Relaxed surfaces of Ti4Pd20In4Au11Ag (P-1)

Miller indices refer to the conventional cell with roughly a = 9.7 Å, b = 5.7 Å, c = 23.4 Å, alpha = 90.0°, beta = 96.9°, gamma = 90.0°. A slab's termination, or an adsorbate's site, needn't be the most stable one. Unless it was free, the lattice is the bulk crystal's, which may come from another functional.

A (001) slab (2 Ag, 22 Au, 8 In, 40 Pd and 8 Ti atoms), relaxed in r2SCAN:
80
Lattice="5.7006 0 0 0.0017 9.7051 0 0 0 35.5463" pbc="T T F"
Au 2.811 4.612 7.349
Ag 4.223 7.049 7.303
Au 5.663 9.465 7.342
Au 1.395 2.192 7.37
Au 4.237 2.191 7.362
Au 5.66 4.619 7.411
Au 1.368 7.044 7.389
Au 2.813 9.469 7.405
In 2.845 1.378 9.847
Au 5.692 1.367 9.839
Pd 1.427 3.818 9.842
Pd 4.258 3.82 9.832
Au 2.858 6.221 9.817
In 5.697 6.227 9.846
Pd 1.412 8.671 9.828
Pd 4.283 8.663 9.812
In 5.698 3.17 12.139
In 2.851 8.02 12.127
Pd 1.398 0.705 12.23
Pd 4.298 0.703 12.23
Au 2.85 3.154 12.211
Pd 1.451 5.56 12.226
Pd 4.25 5.559 12.233
Au 5.699 8.006 12.204
Ti 5.7 0.03 14.473
Pd 1.444 2.383 14.486
Pd 4.258 2.383 14.487
Pd 0.003 4.849 14.487
Ti 2.852 4.884 14.474
Pd 1.409 7.237 14.484
Pd 4.295 7.237 14.485
Pd 2.852 9.701 14.485
Ti 2.85 1.585 16.612
Ti 0.002 6.439 16.61
Pd 0 1.608 16.668
Pd 1.429 4.031 16.671
Pd 4.274 4.033 16.67
Pd 2.851 6.461 16.666
Pd 1.424 8.885 16.669
Pd 4.279 8.885 16.67
Pd 1.424 0.82 18.876
Pd 4.279 0.82 18.877
Pd 2.852 3.244 18.88
Ti 5.701 3.266 18.936
Pd 1.428 5.672 18.876
Pd 4.273 5.674 18.875
Pd 0.001 8.097 18.878
Ti 2.852 8.12 18.935
Pd 2.85 0.004 21.062
Pd 1.407 2.468 21.061
Pd 4.293 2.468 21.063
Ti 2.851 4.821 21.072
Pd 5.699 4.856 21.059
Pd 1.444 7.322 21.059
Pd 4.258 7.322 21.06
Ti 0.002 9.675 21.073
Au 0.003 1.699 23.342
Pd 1.452 4.146 23.313
Pd 4.252 4.145 23.321
Au 2.852 6.551 23.335
Pd 1.404 9.002 23.316
Pd 4.304 9 23.316
In 2.852 1.685 23.42
In 0.005 6.535 23.407
Pd 1.419 1.042 25.734
Pd 4.29 1.034 25.719
In 0.005 3.478 25.7
Au 2.844 3.484 25.729
Pd 1.445 5.885 25.714
Pd 4.275 5.887 25.704
Au 0.011 8.339 25.707
In 2.858 8.327 25.699
Au 2.889 0.236 28.141
Au 0.042 5.086 28.135
Au 0.039 0.24 28.204
Ag 1.479 2.656 28.243
Au 4.334 2.661 28.157
Au 2.891 5.093 28.197
Au 1.466 7.514 28.185
Au 4.307 7.513 28.176

A (001) slab with O added as an adsorbate (2 Ag, 22 Au, 8 In, 1 O, 40 Pd and 8 Ti atoms), relaxed in r2SCAN with the first 64 atoms held:
81
Lattice="5.7006 0 0 0.0017 9.7051 0 0 0 35.5463" pbc="T T F"
Au 1.395 2.192 6.12
Au 4.237 2.191 6.112
Au 2.811 4.612 6.099
Au 1.368 7.044 6.139
Ag 4.223 7.049 6.053
Au 5.663 9.465 6.092
Au 5.66 4.619 6.161
Au 2.813 9.469 6.155
In 2.845 1.378 8.597
Au 5.692 1.367 8.589
Pd 1.427 3.818 8.592
Pd 4.258 3.82 8.582
Au 2.858 6.221 8.567
In 5.697 6.227 8.596
Pd 1.412 8.671 8.578
Pd 4.283 8.663 8.562
In 5.698 3.17 10.889
In 2.851 8.02 10.877
Pd 1.398 0.705 10.98
Pd 4.298 0.703 10.98
Au 2.85 3.154 10.961
Pd 1.451 5.56 10.976
Pd 4.25 5.559 10.983
Au 5.699 8.006 10.954
Ti 5.7 0.03 13.223
Pd 1.444 2.383 13.236
Pd 4.258 2.383 13.237
Pd 0.003 4.849 13.237
Ti 2.852 4.884 13.224
Pd 1.409 7.237 13.234
Pd 4.295 7.237 13.235
Pd 2.852 9.701 13.235
Pd 0 1.608 15.418
Ti 2.85 1.585 15.362
Pd 1.429 4.031 15.421
Pd 4.274 4.033 15.42
Ti 0.002 6.439 15.36
Pd 2.851 6.461 15.416
Pd 1.424 8.885 15.419
Pd 4.279 8.885 15.42
Pd 1.424 0.82 17.626
Pd 4.279 0.82 17.627
Pd 2.852 3.244 17.63
Pd 1.428 5.672 17.626
Pd 4.273 5.674 17.625
Pd 0.001 8.097 17.628
Ti 5.701 3.266 17.686
Ti 2.852 8.12 17.685
Pd 2.85 0.004 19.812
Pd 1.407 2.468 19.811
Pd 4.293 2.468 19.813
Ti 2.851 4.821 19.822
Pd 5.699 4.856 19.809
Pd 1.444 7.322 19.809
Pd 4.258 7.322 19.81
Ti 0.002 9.675 19.823
Au 0.003 1.699 22.092
Pd 1.452 4.146 22.063
Pd 4.252 4.145 22.071
Au 2.852 6.551 22.085
Pd 1.404 9.002 22.066
Pd 4.304 9 22.066
In 2.852 1.685 22.17
In 0.005 6.535 22.157
In 0.015 3.475 24.447
Au 0.019 8.318 24.427
In 2.871 8.308 24.415
Pd 1.439 1.029 24.46
Pd 4.318 1.037 24.495
Au 2.87 3.475 24.498
Pd 1.463 5.845 24.53
Pd 4.285 5.868 24.459
Au 0.078 0.175 26.936
Au 2.899 0.171 26.863
Au 4.334 2.494 26.916
Ag 1.497 2.609 26.901
Au 0.117 5.124 26.901
Au 1.486 7.53 26.893
Au 4.324 7.504 26.884
Au 2.813 5.146 27.108
O 4.384 4.198 28.171

A (001) slab with O added as an adsorbate (2 Ag, 22 Au, 8 In, 1 O, 40 Pd and 8 Ti atoms), relaxed in r2SCAN with the first 64 atoms held:
81
Lattice="5.7006 0 0 0.0017 9.7051 0 0 0 35.5463" pbc="T T F"
Au 1.395 2.192 6.12
Au 4.237 2.191 6.112
Au 2.811 4.612 6.099
Au 1.368 7.044 6.139
Ag 4.223 7.049 6.053
Au 5.663 9.465 6.092
Au 5.66 4.619 6.161
Au 2.813 9.469 6.155
In 2.845 1.378 8.597
Au 5.692 1.367 8.589
Pd 1.427 3.818 8.592
Pd 4.258 3.82 8.582
Au 2.858 6.221 8.567
In 5.697 6.227 8.596
Pd 1.412 8.671 8.578
Pd 4.283 8.663 8.562
In 5.698 3.17 10.889
In 2.851 8.02 10.877
Pd 1.398 0.705 10.98
Pd 4.298 0.703 10.98
Au 2.85 3.154 10.961
Pd 1.451 5.56 10.976
Pd 4.25 5.559 10.983
Au 5.699 8.006 10.954
Ti 5.7 0.03 13.223
Pd 1.444 2.383 13.236
Pd 4.258 2.383 13.237
Pd 0.003 4.849 13.237
Ti 2.852 4.884 13.224
Pd 1.409 7.237 13.234
Pd 4.295 7.237 13.235
Pd 2.852 9.701 13.235
Pd 0 1.608 15.418
Ti 2.85 1.585 15.362
Pd 1.429 4.031 15.421
Pd 4.274 4.033 15.42
Ti 0.002 6.439 15.36
Pd 2.851 6.461 15.416
Pd 1.424 8.885 15.419
Pd 4.279 8.885 15.42
Pd 1.424 0.82 17.626
Pd 4.279 0.82 17.627
Pd 2.852 3.244 17.63
Pd 1.428 5.672 17.626
Pd 4.273 5.674 17.625
Pd 0.001 8.097 17.628
Ti 5.701 3.266 17.686
Ti 2.852 8.12 17.685
Pd 2.85 0.004 19.812
Pd 1.407 2.468 19.811
Pd 4.293 2.468 19.813
Ti 2.851 4.821 19.822
Pd 5.699 4.856 19.809
Pd 1.444 7.322 19.809
Pd 4.258 7.322 19.81
Ti 0.002 9.675 19.823
Au 0.003 1.699 22.092
Pd 1.452 4.146 22.063
Pd 4.252 4.145 22.071
Au 2.852 6.551 22.085
Pd 1.404 9.002 22.066
Pd 4.304 9 22.066
In 2.852 1.685 22.17
In 0.005 6.535 22.157
Au 0.007 8.344 24.435
In 2.857 8.321 24.417
Pd 4.282 1.049 24.479
Pd 1.407 1.054 24.488
In 0.001 3.483 24.461
Au 2.838 3.467 24.514
Pd 1.43 5.879 24.463
Pd 4.285 5.878 24.451
Au 2.886 0.2 26.846
Au 0.053 0.195 26.94
Au 4.288 2.573 26.936
Au 0.09 5.147 26.922
Au 2.915 5.119 26.876
Au 1.487 7.527 26.893
Au 4.321 7.521 26.89
Ag 1.522 2.604 27.095
O 5.587 3.53 28.285

A (001) slab with O added as an adsorbate (2 Ag, 22 Au, 8 In, 1 O, 40 Pd and 8 Ti atoms), relaxed in r2SCAN with the first 64 atoms held:
81
Lattice="5.7006 0 0 0.0017 9.7051 0 0 0 35.5463" pbc="T T F"
Au 1.395 2.192 6.12
Au 4.237 2.191 6.112
Au 2.811 4.612 6.099
Au 1.368 7.044 6.139
Ag 4.223 7.049 6.053
Au 5.663 9.465 6.092
Au 5.66 4.619 6.161
Au 2.813 9.469 6.155
In 2.845 1.378 8.597
Au 5.692 1.367 8.589
Pd 1.427 3.818 8.592
Pd 4.258 3.82 8.582
Au 2.858 6.221 8.567
In 5.697 6.227 8.596
Pd 1.412 8.671 8.578
Pd 4.283 8.663 8.562
In 5.698 3.17 10.889
In 2.851 8.02 10.877
Pd 1.398 0.705 10.98
Pd 4.298 0.703 10.98
Au 2.85 3.154 10.961
Pd 1.451 5.56 10.976
Pd 4.25 5.559 10.983
Au 5.699 8.006 10.954
Ti 5.7 0.03 13.223
Pd 1.444 2.383 13.236
Pd 4.258 2.383 13.237
Pd 0.003 4.849 13.237
Ti 2.852 4.884 13.224
Pd 1.409 7.237 13.234
Pd 4.295 7.237 13.235
Pd 2.852 9.701 13.235
Pd 0 1.608 15.418
Ti 2.85 1.585 15.362
Pd 1.429 4.031 15.421
Pd 4.274 4.033 15.42
Ti 0.002 6.439 15.36
Pd 2.851 6.461 15.416
Pd 1.424 8.885 15.419
Pd 4.279 8.885 15.42
Pd 1.424 0.82 17.626
Pd 4.279 0.82 17.627
Pd 2.852 3.244 17.63
Pd 1.428 5.672 17.626
Pd 4.273 5.674 17.625
Pd 0.001 8.097 17.628
Ti 5.701 3.266 17.686
Ti 2.852 8.12 17.685
Pd 2.85 0.004 19.812
Pd 1.407 2.468 19.811
Pd 4.293 2.468 19.813
Ti 2.851 4.821 19.822
Pd 5.699 4.856 19.809
Pd 1.444 7.322 19.809
Pd 4.258 7.322 19.81
Ti 0.002 9.675 19.823
Au 0.003 1.699 22.092
Pd 1.452 4.146 22.063
Pd 4.252 4.145 22.071
Au 2.852 6.551 22.085
Pd 1.404 9.002 22.066
Pd 4.304 9 22.066
In 2.852 1.685 22.17
In 0.005 6.535 22.157
Pd 4.262 1.014 24.443
In 5.687 3.478 24.443
In 2.837 8.309 24.422
Au 5.694 8.32 24.43
Pd 1.388 1.041 24.498
Au 2.807 3.474 24.49
Pd 4.247 5.841 24.535
Pd 1.421 5.875 24.46
Au 4.284 2.607 26.797
Au 2.854 0.199 26.881
Au 5.642 5.129 26.916
Au 1.433 7.528 26.891
Au 4.273 7.547 26.874
Au 5.693 0.205 26.951
Ag 1.443 2.544 27.004
Au 2.956 5.146 27.088
O 1.393 4.358 28.207

A (001) slab with O2H added as an adsorbate (2 Ag, 22 Au, 1 H, 8 In, 2 O, 40 Pd and 8 Ti atoms), relaxed in r2SCAN with the first 64 atoms held:
83
Lattice="5.7006 0 0 0.0017 9.7051 0 0 0 35.5463" pbc="T T F"
Au 1.395 2.192 6.12
Au 4.237 2.191 6.112
Au 2.811 4.612 6.099
Au 1.368 7.044 6.139
Ag 4.223 7.049 6.053
Au 5.663 9.465 6.092
Au 5.66 4.619 6.161
Au 2.813 9.469 6.155
In 2.845 1.378 8.597
Au 5.692 1.367 8.589
Pd 1.427 3.818 8.592
Pd 4.258 3.82 8.582
Au 2.858 6.221 8.567
In 5.697 6.227 8.596
Pd 1.412 8.671 8.578
Pd 4.283 8.663 8.562
In 5.698 3.17 10.889
In 2.851 8.02 10.877
Pd 1.398 0.705 10.98
Pd 4.298 0.703 10.98
Au 2.85 3.154 10.961
Pd 1.451 5.56 10.976
Pd 4.25 5.559 10.983
Au 5.699 8.006 10.954
Ti 5.7 0.03 13.223
Pd 1.444 2.383 13.236
Pd 4.258 2.383 13.237
Pd 0.003 4.849 13.237
Ti 2.852 4.884 13.224
Pd 1.409 7.237 13.234
Pd 4.295 7.237 13.235
Pd 2.852 9.701 13.235
Pd 0 1.608 15.418
Ti 2.85 1.585 15.362
Pd 1.429 4.031 15.421
Pd 4.274 4.033 15.42
Ti 0.002 6.439 15.36
Pd 2.851 6.461 15.416
Pd 1.424 8.885 15.419
Pd 4.279 8.885 15.42
Pd 1.424 0.82 17.626
Pd 4.279 0.82 17.627
Pd 2.852 3.244 17.63
Pd 1.428 5.672 17.626
Pd 4.273 5.674 17.625
Pd 0.001 8.097 17.628
Ti 5.701 3.266 17.686
Ti 2.852 8.12 17.685
Pd 2.85 0.004 19.812
Pd 1.407 2.468 19.811
Pd 4.293 2.468 19.813
Ti 2.851 4.821 19.822
Pd 5.699 4.856 19.809
Pd 1.444 7.322 19.809
Pd 4.258 7.322 19.81
Ti 0.002 9.675 19.823
Au 0.003 1.699 22.092
Pd 1.452 4.146 22.063
Pd 4.252 4.145 22.071
Au 2.852 6.551 22.085
Pd 1.404 9.002 22.066
Pd 4.304 9 22.066
In 2.852 1.685 22.17
In 0.005 6.535 22.157
Pd 1.44 5.883 24.446
Pd 4.268 5.889 24.439
Au 0.005 8.326 24.433
Pd 1.419 1.043 24.48
Pd 4.285 1.032 24.465
Au 2.83 3.476 24.482
In 5.684 3.466 24.495
In 2.85 8.342 24.48
Au 0.063 0.207 26.859
Au 2.902 0.189 26.879
Au 4.357 2.674 26.896
Au 0.047 5.108 26.886
Au 2.899 5.105 26.903
Ag 1.456 2.668 26.973
Au 1.472 7.491 26.957
Au 4.327 7.496 26.951
O 3.455 1.556 28.765
O 2.296 2.325 29.225
H 1.823 1.659 29.745

A (001) slab with O2H added as an adsorbate (2 Ag, 22 Au, 1 H, 8 In, 2 O, 40 Pd and 8 Ti atoms), relaxed in r2SCAN with the first 64 atoms held:
83
Lattice="5.7006 0 0 0.0017 9.7051 0 0 0 35.5463" pbc="T T F"
Au 1.395 2.192 6.12
Au 4.237 2.191 6.112
Au 2.811 4.612 6.099
Au 1.368 7.044 6.139
Ag 4.223 7.049 6.053
Au 5.663 9.465 6.092
Au 5.66 4.619 6.161
Au 2.813 9.469 6.155
In 2.845 1.378 8.597
Au 5.692 1.367 8.589
Pd 1.427 3.818 8.592
Pd 4.258 3.82 8.582
Au 2.858 6.221 8.567
In 5.697 6.227 8.596
Pd 1.412 8.671 8.578
Pd 4.283 8.663 8.562
In 5.698 3.17 10.889
In 2.851 8.02 10.877
Pd 1.398 0.705 10.98
Pd 4.298 0.703 10.98
Au 2.85 3.154 10.961
Pd 1.451 5.56 10.976
Pd 4.25 5.559 10.983
Au 5.699 8.006 10.954
Ti 5.7 0.03 13.223
Pd 1.444 2.383 13.236
Pd 4.258 2.383 13.237
Pd 0.003 4.849 13.237
Ti 2.852 4.884 13.224
Pd 1.409 7.237 13.234
Pd 4.295 7.237 13.235
Pd 2.852 9.701 13.235
Pd 0 1.608 15.418
Ti 2.85 1.585 15.362
Pd 1.429 4.031 15.421
Pd 4.274 4.033 15.42
Ti 0.002 6.439 15.36
Pd 2.851 6.461 15.416
Pd 1.424 8.885 15.419
Pd 4.279 8.885 15.42
Pd 1.424 0.82 17.626
Pd 4.279 0.82 17.627
Pd 2.852 3.244 17.63
Pd 1.428 5.672 17.626
Pd 4.273 5.674 17.625
Pd 0.001 8.097 17.628
Ti 5.701 3.266 17.686
Ti 2.852 8.12 17.685
Pd 2.85 0.004 19.812
Pd 1.407 2.468 19.811
Pd 4.293 2.468 19.813
Ti 2.851 4.821 19.822
Pd 5.699 4.856 19.809
Pd 1.444 7.322 19.809
Pd 4.258 7.322 19.81
Ti 0.002 9.675 19.823
Au 0.003 1.699 22.092
Pd 1.452 4.146 22.063
Pd 4.252 4.145 22.071
Au 2.852 6.551 22.085
Pd 1.404 9.002 22.066
Pd 4.304 9 22.066
In 2.852 1.685 22.17
In 0.005 6.535 22.157
Pd 1.431 5.863 24.446
Pd 4.262 5.865 24.447
In 2.85 8.304 24.424
Au 5.699 8.322 24.445
Pd 1.411 1.023 24.487
Pd 4.286 1.032 24.489
In 5.684 3.44 24.485
Au 2.822 3.454 24.495
Au 2.851 0.169 26.83
Au 0.017 5.078 26.849
Au 0.012 0.183 26.924
Au 4.278 2.6 26.912
Au 2.859 5.1 26.884
Au 4.286 7.484 26.945
Ag 1.424 2.623 27.026
Au 1.434 7.483 26.951
O 3.878 2.859 29.013
O 2.468 2.611 29.242
H 2.484 1.727 29.64
